Relaxed structures: P-31m Ta2N(0001) on Fm-3m Au(111)

4 cells of Ta2N(0001) on 13 of Au(111), with [11-20] along [3-41]; the film is strained by −0.7% and −0.7% in the plane and +0.9% along its normal. The learned potential PET-MAD placed the film on the substrate, for up to three pairs of terminations. DFT then relaxed up to 6 Å on each side of the interface, with the rest of the substrate held and the rest of the film rigid, and the same atoms of each slab alone.

The interface (65 Au, 36 N and 72 Ta atoms), relaxed in r2SCAN+rVV10:
173
Lattice="-2.9074 10.0714 0 -7.2684 -7.5535 0 0 0 38.4" pbc="T T F"
Au -7.267 -5.878 6.562
Au -5.813 -3.36 6.562
Au -7.267 -0.842 6.562
Au -4.359 -0.842 6.562
Au -1.452 -0.842 6.562
Au -8.721 1.676 6.562
Au -5.813 1.676 6.562
Au -2.906 1.676 6.562
Au -7.267 4.194 6.562
Au -4.359 4.194 6.562
Au -1.452 4.194 6.562
Au -5.813 6.711 6.562
Au -2.906 6.711 6.562
Au -5.814 -5.04 8.99
Au -7.268 -2.522 8.99
Au -4.361 -2.522 8.99
Au -8.722 -0.004 8.99
Au -5.814 -0.004 8.99
Au -2.907 -0.004 8.99
Au -7.268 2.514 8.99
Au -4.361 2.514 8.99
Au -1.454 2.514 8.99
Au -5.814 5.032 8.99
Au -2.907 5.032 8.99
Au -4.361 7.549 8.99
Au -2.907 10.067 8.99
Au -7.268 -4.196 11.361
Au -4.361 -4.196 11.361
Au -8.722 -1.679 11.361
Au -5.815 -1.679 11.361
Au -2.907 -1.679 11.361
Au -7.268 0.839 11.361
Au -4.361 0.839 11.361
Au -1.454 0.839 11.361
Au -8.722 3.357 11.361
Au -5.815 3.357 11.361
Au -2.907 3.357 11.361
Au -4.361 5.875 11.361
Au -2.907 8.393 11.361
Au -7.174 -5.889 13.711
Au -5.763 -3.29 13.741
Au -7.314 -0.85 13.745
Au -4.345 -0.76 13.702
Au -1.428 -0.837 13.746
Au -5.858 1.664 13.697
Au -4.316 4.148 13.708
Au -1.393 4.154 13.747
Au -7.229 4.253 13.704
Au -2.949 6.657 13.714
Au -8.719 1.638 13.808
Au -2.849 1.696 13.804
Au -5.824 6.745 13.802
Au -4.629 2.194 16.145
Au -5.301 -4.541 16.213
Au -7.282 -2.509 16.192
Au -4.5 -1.9 16.218
Au -9.19 -0.405 16.229
Au -6.509 0.243 16.211
Au -2.789 0.17 16.172
Au -10.094 2.33 16.174
Au -0.896 2.326 16.221
Au -7.428 2.936 16.155
Au -2.77 4.346 16.209
Au -5.408 4.974 16.153
Au -4.577 7.586 16.175
Ta -6.308 -5.954 18.424
Ta -4.769 0.042 18.427
Ta -3.482 5.931 18.418
Ta -5.575 -2.961 18.503
Ta -7.701 -0.803 18.504
Ta -1.769 0.91 18.544
Ta -1.255 3.808 18.506
Ta -2.812 -1.985 18.558
Ta -6.888 1.947 18.568
Ta -4.044 3.13 18.568
Ta -6.518 5.016 18.578
Ta -2.667 8.635 18.552
N -7.266 -2.512 19.736
N -3.582 1.319 19.67
N -8.691 2.455 19.673
N -5.161 6.312 19.676
Ta -6.77 -4.216 20.903
Ta -6.034 -1.242 20.912
Ta -3.14 -0.381 20.928
Ta -0.215 0.402 20.925
Ta -5.294 1.686 20.931
Ta -7.52 3.747 20.934
Ta -4.622 4.647 20.931
Ta -1.719 5.468 20.898
Ta -3.903 7.546 20.931
Ta -3.878 -3.35 20.968
Ta -8.232 0.843 20.971
Ta -2.415 2.523 20.966
N -5.099 -4.627 22.181
N -4.361 -1.652 22.184
N -1.451 -0.834 22.184
N -6.517 0.421 22.181
N -0.702 2.093 22.177
N -5.812 3.36 22.187
N -2.911 4.223 22.177
N -2.196 7.125 22.179
Ta -6.296 -5.871 23.442
Ta -5.57 -2.933 23.437
Ta -2.664 -2.091 23.436
Ta -7.75 -0.84 23.432
Ta -4.842 0.005 23.445
Ta -1.931 0.844 23.438
Ta -7.02 2.098 23.44
Ta -4.115 2.946 23.433
Ta -1.205 3.782 23.432
Ta -6.299 5.039 23.436
Ta -3.385 5.878 23.445
Ta -2.666 8.813 23.437
N -7.266 -2.512 24.651
N -3.632 1.264 24.651
N -8.72 2.523 24.651
N -5.085 6.3 24.651
Ta -6.781 -4.19 25.875
Ta -3.873 -3.352 25.875
Ta -6.055 -1.253 25.875
Ta -3.147 -0.413 25.875
Ta -0.239 0.425 25.875
Ta -8.235 0.846 25.875
Ta -5.327 1.684 25.875
Ta -2.421 2.524 25.875
Ta -7.509 3.782 25.875
Ta -4.601 4.623 25.875
Ta -1.692 5.461 25.875
Ta -3.875 7.559 25.875
N -5.086 -4.61 27.139
N -4.36 -1.674 27.139
N -1.452 -0.833 27.139
N -6.54 0.426 27.139
N -0.726 2.103 27.139
N -5.814 3.362 27.139
N -2.906 4.203 27.139
N -2.18 7.139 27.139
Ta -6.295 -5.868 28.388
Ta -5.566 -2.932 28.391
Ta -2.661 -2.092 28.388
Ta -7.748 -0.833 28.388
Ta -4.843 0.003 28.387
Ta -1.932 0.845 28.391
Ta -7.019 2.103 28.391
Ta -4.114 2.944 28.388
Ta -1.209 3.78 28.387
Ta -6.297 5.039 28.387
Ta -3.385 5.88 28.391
Ta -2.663 8.815 28.387
N -7.269 -2.515 29.578
N -3.635 1.262 29.578
N -8.723 2.521 29.578
N -5.089 6.298 29.578
Ta -6.774 -4.226 30.828
Ta -3.913 -3.343 30.824
Ta -6.036 -1.231 30.827
Ta -3.139 -0.449 30.828
Ta -0.279 0.434 30.824
Ta -8.227 0.81 30.828
Ta -5.367 1.693 30.824
Ta -2.401 2.546 30.827
Ta -7.489 3.805 30.827
Ta -4.593 4.587 30.828
Ta -1.733 5.47 30.824
Ta -3.855 7.582 30.827
N -5.084 -4.612 31.793
N -4.363 -1.674 31.791
N -1.45 -0.836 31.793
N -6.537 0.423 31.793
N -0.729 2.103 31.791
N -5.816 3.362 31.791
N -2.903 4.2 31.793
N -2.182 7.138 31.791

The strained slab of P-31m Ta2N(0001) alone (36 N and 72 Ta atoms), relaxed in r2SCAN+rVV10:
108
Lattice="-2.9074 10.0714 0 -7.2684 -7.5535 0 0 0 26.88" pbc="T T F"
Ta -6.328 -5.783 6.844
Ta -5.508 -2.947 6.81
Ta -2.694 -2.006 6.844
Ta -7.782 -0.747 6.844
Ta -4.91 -0.056 6.842
Ta -1.873 0.829 6.81
Ta -6.961 2.088 6.81
Ta -4.147 3.03 6.844
Ta -1.276 3.72 6.842
Ta -6.364 4.979 6.842
Ta -3.327 5.865 6.81
Ta -2.729 8.756 6.842
N -7.261 -2.515 7.961
N -3.626 1.262 7.961
N -8.714 2.521 7.961
N -5.08 6.297 7.961
Ta -6.772 -4.181 9.211
Ta -3.851 -3.36 9.213
Ta -6.052 -1.271 9.212
Ta -3.138 -0.404 9.211
Ta -0.216 0.417 9.213
Ta -8.226 0.855 9.211
Ta -5.304 1.676 9.213
Ta -2.418 2.506 9.212
Ta -7.506 3.765 9.212
Ta -4.592 4.632 9.211
Ta -1.67 5.453 9.213
Ta -3.872 7.541 9.212
N -5.075 -4.613 10.455
N -4.349 -1.68 10.455
N -1.441 -0.836 10.455
N -6.529 0.423 10.455
N -0.715 2.097 10.455
N -5.803 3.356 10.455
N -2.894 4.2 10.455
N -2.169 7.133 10.455
Ta -6.283 -5.874 11.708
Ta -5.552 -2.939 11.72
Ta -2.649 -2.097 11.708
Ta -7.737 -0.838 11.708
Ta -4.829 -0.001 11.708
Ta -1.918 0.838 11.72
Ta -7.006 2.097 11.72
Ta -4.102 2.938 11.708
Ta -1.195 3.776 11.708
Ta -6.283 5.034 11.708
Ta -3.372 5.874 11.72
Ta -2.649 8.811 11.708
N -7.259 -2.516 12.924
N -3.625 1.261 12.924
N -8.713 2.52 12.924
N -5.078 6.296 12.924
Ta -6.774 -4.194 14.148
Ta -3.866 -3.356 14.148
Ta -6.048 -1.257 14.148
Ta -3.14 -0.417 14.148
Ta -0.232 0.421 14.148
Ta -8.228 0.842 14.148
Ta -5.32 1.68 14.148
Ta -2.414 2.52 14.148
Ta -7.502 3.779 14.148
Ta -4.594 4.619 14.148
Ta -1.685 5.457 14.148
Ta -3.868 7.555 14.148
N -5.079 -4.613 15.412
N -4.354 -1.678 15.412
N -1.445 -0.837 15.412
N -6.533 0.422 15.412
N -0.719 2.099 15.412
N -5.807 3.358 15.412
N -2.899 4.199 15.412
N -2.173 7.135 15.412
Ta -6.288 -5.872 16.661
Ta -5.559 -2.936 16.664
Ta -2.654 -2.095 16.661
Ta -7.741 -0.837 16.661
Ta -4.836 -0.001 16.661
Ta -1.925 0.841 16.664
Ta -7.013 2.1 16.664
Ta -4.107 2.94 16.661
Ta -1.202 3.776 16.661
Ta -6.29 5.035 16.661
Ta -3.378 5.876 16.664
Ta -2.656 8.812 16.661
N -7.262 -2.518 17.851
N -3.628 1.258 17.851
N -8.716 2.517 17.851
N -5.082 6.294 17.851
Ta -6.767 -4.23 19.101
Ta -3.906 -3.347 19.098
Ta -6.029 -1.235 19.1
Ta -3.133 -0.453 19.101
Ta -0.272 0.43 19.098
Ta -8.22 0.806 19.101
Ta -5.36 1.689 19.098
Ta -2.394 2.542 19.1
Ta -7.482 3.801 19.1
Ta -4.586 4.583 19.101
Ta -1.726 5.466 19.098
Ta -3.848 7.578 19.1
N -5.077 -4.616 20.066
N -4.356 -1.678 20.064
N -1.443 -0.839 20.066
N -6.53 0.42 20.066
N -0.722 2.099 20.064
N -5.809 3.358 20.064
N -2.896 4.196 20.066
N -2.175 7.135 20.064
